Relaxed structures: AsAt3

Hydrostatic pressure was applied to AsAt3. The atoms and the lattice relaxed at each pressure.

AsAt3 (R-3), relaxed in HSE06+D3 (VASP):
{"group": "R-3", "cell": {"a": 7.419, "c": 21.565}, "sites": [["As", "6c", 0, 0, 0.189], ["At", "18f", 0.007, 0.3239, 0.7496]]}

AsAt3 (R-3), relaxed in rVV10 (VASP):
{"group": "R-3", "cell": {"a": 7.412, "c": 20.414}, "sites": [["As", "6c", 0, 0, 0.1722], ["At", "18f", 0.0023, 0.6714, 0.7466]]}

AsAt3 (R-3), relaxed in r2SCAN+rVV10 (VASP):
{"group": "R-3", "cell": {"a": 7.315, "c": 20.537}, "sites": [["As", "6c", 0, 0, 0.1733], ["At", "18f", 0.0032, 0.3434, 0.4154]]}

AsAt3 (R-3), relaxed in LDA (CP2K):
{"group": "R-3", "cell": {"a": 7.238, "c": 19.986}, "sites": [["As", "6c", 0, 0, 0.1685], ["At", "18f", 0.0027, 0.3411, 0.4139]]}

AsAt3 (R-3), at 1.5 GPa, relaxed in HSE06+D3 (VASP):
{"group": "R-3", "cell": {"a": 7.151, "c": 19.881}, "sites": [["As", "6c", 0, 0, 0.175], ["At", "18f", 0.0023, 0.6718, 0.7472]]}

AsAt3 (R-3), at 1.5 GPa, relaxed in rVV10 (VASP):
{"group": "R-3", "cell": {"a": 7.266, "c": 19.906}, "sites": [["As", "6c", 0, 0, 0.1706], ["At", "18f", 0.0018, 0.6708, 0.4117]]}

AsAt3 (R-3), at 1.5 GPa, relaxed in r2SCAN+D3(BJ) (our DFT code):
{"group": "R-3", "cell": {"a": 7.174, "c": 19.943}, "sites": [["As", "6c", 0, 0, 0.1714], ["At", "18f", 0.0006, 0.6699, 0.7469]]}

AsAt3 (R-3), at 1.5 GPa, relaxed in r2SCAN+rVV10 (VASP):
{"group": "R-3", "cell": {"a": 7.164, "c": 19.919}, "sites": [["As", "6c", 0, 0, 0.1709], ["At", "18f", 0.0001, 0.3311, 0.7467]]}

AsAt3 (R-3), at 1.5 GPa, relaxed in LDA (CP2K):
{"group": "R-3", "cell": {"a": 7.099, "c": 19.468}, "sites": [["As", "6c", 0, 0, 0.1685], ["At", "18f", 0.0005, 0.6645, 0.0787]]}

AsAt3 (R-3), at 3 GPa, relaxed in HSE06+D3 (VASP):
{"group": "R-3", "cell": {"a": 7.033, "c": 19.407}, "sites": [["As", "6c", 0, 0, 0.1721], ["At", "18f", 0.0007, 0.6647, 0.0791]]}

AsAt3 (R-3), at 3 GPa, relaxed in rVV10 (VASP):
{"group": "R-3", "cell": {"a": 7.159, "c": 19.589}, "sites": [["As", "6c", 0, 0, 0.17], ["At", "18f", 0.0009, 0.6748, 0.4109]]}

AsAt3 (R-3), at 3 GPa, relaxed in r2SCAN+D3(BJ) (our DFT code):
{"group": "R-3", "cell": {"a": 7.063, "c": 19.565}, "sites": [["As", "6c", 0, 0, 0.1703], ["At", "18f", 0.0017, 0.3313, 0.4123]]}

AsAt3 (R-3), at 3 GPa, relaxed in r2SCAN+rVV10 (VASP):
{"group": "R-3", "cell": {"a": 7.059, "c": 19.553}, "sites": [["As", "6c", 0, 0, 0.1698], ["At", "18f", 0.0018, 0.6708, 0.4122]]}

AsAt3 (R-3), at 3 GPa, relaxed in LDA (CP2K):
{"group": "R-3", "cell": {"a": 6.998, "c": 19.175}, "sites": [["As", "6c", 0, 0, 0.1685], ["At", "18f", 0.0014, 0.3276, 0.411]]}

AsAt3 (R-3), at 6 GPa, relaxed in HSE06+D3 (VASP):
{"group": "R-3", "cell": {"a": 6.865, "c": 18.901}, "sites": [["As", "6c", 0, 0, 0.1702], ["At", "18f", 0.0007, 0.3253, 0.4109]]}

AsAt3 (R-3), at 6 GPa, relaxed in rVV10 (VASP):
{"group": "R-3", "cell": {"a": 6.995, "c": 19.172}, "sites": [["As", "6c", 0, 0, 0.1695], ["At", "18f", 0.0007, 0.6804, 0.5902]]}

AsAt3 (R-3), at 6 GPa, relaxed in r2SCAN+D3(BJ) (our DFT code):
{"group": "R-3", "cell": {"a": 6.903, "c": 19.078}, "sites": [["As", "6c", 0, 0, 0.1692], ["At", "18f", 0.0007, 0.3247, 0.4108]]}

AsAt3 (R-3), at 6 GPa, relaxed in r2SCAN+rVV10 (VASP):
{"group": "R-3", "cell": {"a": 6.903, "c": 19.079}, "sites": [["As", "6c", 0, 0, 0.1691], ["At", "18f", 0.0006, 0.6762, 0.4108]]}

AsAt3 (R-3), at 6 GPa, relaxed in LDA (CP2K):
{"group": "R-3", "cell": {"a": 6.851, "c": 18.783}, "sites": [["As", "6c", 0, 0, 0.1686], ["At", "18f", 0.0001, 0.6789, 0.5902]]}
